Relaxed structures from a DFT study of SiMe3(NMe2) adsorbed on Si(111), with one Cl on each top Si atom

They can include metastable forms and reference structures, such as a clean host or a free molecule. Learned potentials proposed many of the starting structures, and made any amorphous part.

A slab (C5Cl9H24NSi55), relaxed in r2SCAN+rVV10 with the first 27 atoms held:
94
Lattice="11.531 0 0 -5.7655 9.9862 0 0 0 32" pbc="T T F"
H 1.921 1.11 5
H 5.765 1.11 5
H 9.609 1.11 5
H 0 4.439 5
H 3.843 4.439 5
H 7.687 4.439 5
H -1.922 7.767 5
H 1.921 7.767 5
H 5.765 7.767 5
Si 1.922 1.11 6.495
Si 5.766 1.11 6.495
Si 9.609 1.11 6.495
Si 0 4.438 6.495
Si 3.844 4.438 6.495
Si 7.687 4.438 6.495
Si -1.922 7.767 6.495
Si 1.922 7.767 6.495
Si 5.766 7.767 6.495
Si 0 0 7.28
Si 3.844 0 7.28
Si 7.687 0 7.28
Si -1.922 3.329 7.28
Si 1.922 3.329 7.28
Si 5.766 3.329 7.28
Si -3.844 6.657 7.28
Si 0 6.657 7.28
Si 3.844 6.657 7.28
Si 7.688 0 9.629
Si -1.922 3.329 9.628
Si 1.923 3.328 9.629
Si 5.765 3.328 9.629
Si -3.843 6.656 9.628
Si 0.003 6.657 9.629
Si 3.844 6.656 9.629
Si -5.765 9.985 9.629
Si -1.921 9.985 9.629
Si 0 2.219 10.413
Si 3.844 2.217 10.416
Si 7.688 2.219 10.416
Si -1.919 5.549 10.413
Si 1.924 5.546 10.418
Si 5.766 5.547 10.416
Si -3.842 8.875 10.414
Si 0.002 8.876 10.417
Si 3.845 8.875 10.417
Si -0.002 2.219 12.768
Si 3.844 2.22 12.771
Si 7.687 2.22 12.773
Si -1.918 5.549 12.768
Si 1.929 5.543 12.774
Si 5.763 5.544 12.771
Si -3.843 8.874 12.768
Si 0.003 8.876 12.774
Si 3.845 8.875 12.773
Si 1.919 1.107 13.534
Si 5.766 1.109 13.543
Si 9.609 1.108 13.542
Si 0.003 4.437 13.539
Si 7.692 4.442 13.534
Si -1.919 7.767 13.542
Si 1.925 7.762 13.542
Si 5.768 7.763 13.539
Si 3.848 4.433 13.556
Cl 1.9 1.1 15.597
Cl 5.767 1.111 15.608
Cl 9.605 1.109 15.606
Cl 0.006 4.433 15.602
Cl 3.859 4.415 15.619
Cl 7.708 4.454 15.597
Cl -1.918 7.771 15.605
Cl 1.929 7.757 15.608
Cl 5.768 7.757 15.603
H 3.598 1.757 17.748
H 6.303 3.34 17.77
H 1.89 5.441 17.804
H 3.946 6.632 17.812
H 1.768 3.847 18.551
N 3.671 4.731 18.65
H 5.382 5.947 18.575
C 2.225 4.833 18.653
C 4.298 6.038 18.664
C 3.609 1.812 18.838
C 6.238 3.345 18.86
H 4.155 0.94 19.209
H 2.581 1.724 19.194
H 6.724 2.437 19.226
H 6.818 4.193 19.231
Si 4.454 3.376 19.409
H 1.831 5.302 19.57
H 4.074 6.61 19.578
C 4.379 3.476 21.28
H 3.345 3.493 21.635
H 4.87 4.379 21.65
H 4.872 2.618 21.746

A slab (C5Cl9H24NSi55), relaxed in r2SCAN+rVV10 with the first 27 atoms held:
94
Lattice="11.531 0 0 -5.7655 9.9862 0 0 0 32" pbc="T T F"
H 1.921 1.11 5
H 5.765 1.11 5
H 9.609 1.11 5
H 0 4.439 5
H 3.843 4.439 5
H 7.687 4.439 5
H -1.922 7.767 5
H 1.921 7.767 5
H 5.765 7.767 5
Si 1.922 1.11 6.495
Si 5.766 1.11 6.495
Si 9.609 1.11 6.495
Si 0 4.438 6.495
Si 3.844 4.438 6.495
Si 7.687 4.438 6.495
Si -1.922 7.767 6.495
Si 1.922 7.767 6.495
Si 5.766 7.767 6.495
Si 0 0 7.28
Si 3.844 0 7.28
Si 7.687 0 7.28
Si -1.922 3.329 7.28
Si 1.922 3.329 7.28
Si 5.766 3.329 7.28
Si -3.844 6.657 7.28
Si 0 6.657 7.28
Si 3.844 6.657 7.28
Si -1.922 3.327 9.629
Si 1.921 3.328 9.629
Si 5.764 3.326 9.628
Si 0.001 6.657 9.628
Si 3.845 6.656 9.629
Si 7.687 6.656 9.629
Si -1.925 9.984 9.628
Si 1.921 9.984 9.628
Si 5.765 9.985 9.629
Si 0 2.217 10.416
Si 3.842 2.216 10.416
Si 7.687 2.216 10.413
Si -1.92 5.547 10.413
Si 1.923 5.547 10.415
Si 5.766 5.543 10.415
Si -3.845 8.874 10.418
Si -0.002 8.877 10.414
Si 3.844 8.875 10.415
Si 0 2.217 12.773
Si 3.841 2.216 12.773
Si 7.688 2.216 12.767
Si -1.919 5.547 12.767
Si 1.923 5.548 12.771
Si 5.766 5.546 12.769
Si -3.85 8.87 12.774
Si -0.003 8.877 12.769
Si 3.847 8.872 12.769
Si 1.92 1.102 13.543
Si 5.765 1.109 13.541
Si 9.609 1.105 13.538
Si 0.002 4.437 13.542
Si 3.845 4.435 13.539
Si 7.692 4.435 13.532
Si -1.924 7.765 13.54
Si 1.92 7.77 13.534
Si 5.762 7.758 13.552
Cl 1.913 1.092 15.608
Cl 5.765 1.115 15.604
Cl 9.609 1.098 15.602
Cl 0.009 4.439 15.605
Cl 3.84 4.43 15.604
Cl 7.716 4.428 15.594
Cl 5.741 7.723 15.615
Cl -1.929 7.762 15.604
Cl 1.907 7.783 15.598
H 5.951 4.984 17.696
H 3.209 6.538 17.78
H -3.914 8.699 17.837
H 5.54 9.848 17.832
H 4.101 9.116 18.544
H -3.766 7.106 18.581
N 5.839 7.942 18.649
C -4.249 8.08 18.678
C 5.178 9.233 18.665
C 5.949 5.02 18.787
C 3.295 6.512 18.868
H 5.421 4.133 19.148
H 6.983 4.942 19.131
H 2.834 5.583 19.214
H 2.706 7.336 19.276
Si 5.086 6.561 19.392
H -3.883 8.556 19.602
H 5.363 9.797 19.594
C 5.187 6.628 21.264
H 6.225 6.652 21.605
H 4.712 5.755 21.721
H 4.689 7.517 21.659

A slab (C5Cl9H24NSi55), relaxed in r2SCAN+rVV10 with the first 27 atoms held:
94
Lattice="11.531 0 0 -5.7655 9.9862 0 0 0 32" pbc="T T F"
H 1.921 1.11 5
H 5.765 1.11 5
H 9.609 1.11 5
H 0 4.439 5
H 3.843 4.439 5
H 7.687 4.439 5
H -1.922 7.767 5
H 1.921 7.767 5
H 5.765 7.767 5
Si 1.922 1.11 6.495
Si 5.766 1.11 6.495
Si 9.609 1.11 6.495
Si 0 4.438 6.495
Si 3.844 4.438 6.495
Si 7.687 4.438 6.495
Si -1.922 7.767 6.495
Si 1.922 7.767 6.495
Si 5.766 7.767 6.495
Si 0 0 7.28
Si 3.844 0 7.28
Si 7.687 0 7.28
Si -1.922 3.329 7.28
Si 1.922 3.329 7.28
Si 5.766 3.329 7.28
Si -3.844 6.657 7.28
Si 0 6.657 7.28
Si 3.844 6.657 7.28
Si 0 -0.001 9.628
Si 3.844 -0.001 9.629
Si 7.687 0 9.629
Si -1.923 3.329 9.628
Si 1.923 3.329 9.628
Si 5.765 3.327 9.629
Si -3.843 6.655 9.628
Si 0.002 6.658 9.629
Si 3.845 6.657 9.629
Si 0 2.219 10.412
Si 3.844 2.218 10.416
Si 7.688 2.218 10.416
Si -1.919 5.547 10.414
Si 1.923 5.547 10.416
Si 5.766 5.546 10.416
Si -3.843 8.874 10.412
Si 0.001 8.876 10.417
Si 3.844 8.876 10.415
Si 0 2.219 12.765
Si 3.846 2.215 12.772
Si 7.683 2.216 12.77
Si -1.918 5.547 12.768
Si 1.925 5.547 12.773
Si 5.767 5.545 12.772
Si -3.844 8.872 12.766
Si 0 8.881 12.773
Si 3.845 8.876 12.771
Si 1.92 1.105 13.531
Si 9.609 1.11 13.536
Si 0.003 4.436 13.54
Si 3.846 4.434 13.543
Si 7.693 4.436 13.536
Si -1.92 7.766 13.538
Si 1.922 7.767 13.539
Si 5.766 7.764 13.541
Si 5.765 1.11 13.555
Cl 1.901 1.09 15.593
Cl 5.759 1.118 15.619
Cl 9.609 1.114 15.6
Cl 0.009 4.434 15.604
Cl 3.851 4.43 15.608
Cl 7.708 4.441 15.599
Cl -1.92 7.77 15.602
Cl 1.925 7.769 15.605
Cl 5.766 7.759 15.604
H 3.389 2.183 17.698
H 7.786 0.087 17.784
H 6.093 3.732 17.842
H -0.007 8.827 17.794
H 7.865 1.687 18.524
N 5.993 0.743 18.646
C 7.442 0.688 18.634
H -1.444 9.457 18.6
C -0.356 9.402 18.661
C 3.403 2.1 18.787
C 6.015 3.653 18.929
H 2.826 1.217 19.067
H 2.881 2.97 19.194
H 5.432 4.507 19.282
Si 5.162 2.064 19.412
H 7.018 3.749 19.351
H 7.86 0.235 19.547
H -0.091 8.829 19.564
C 5.149 1.898 21.28
H 4.651 0.976 21.592
H 6.164 1.876 21.685
H 4.623 2.731 21.754
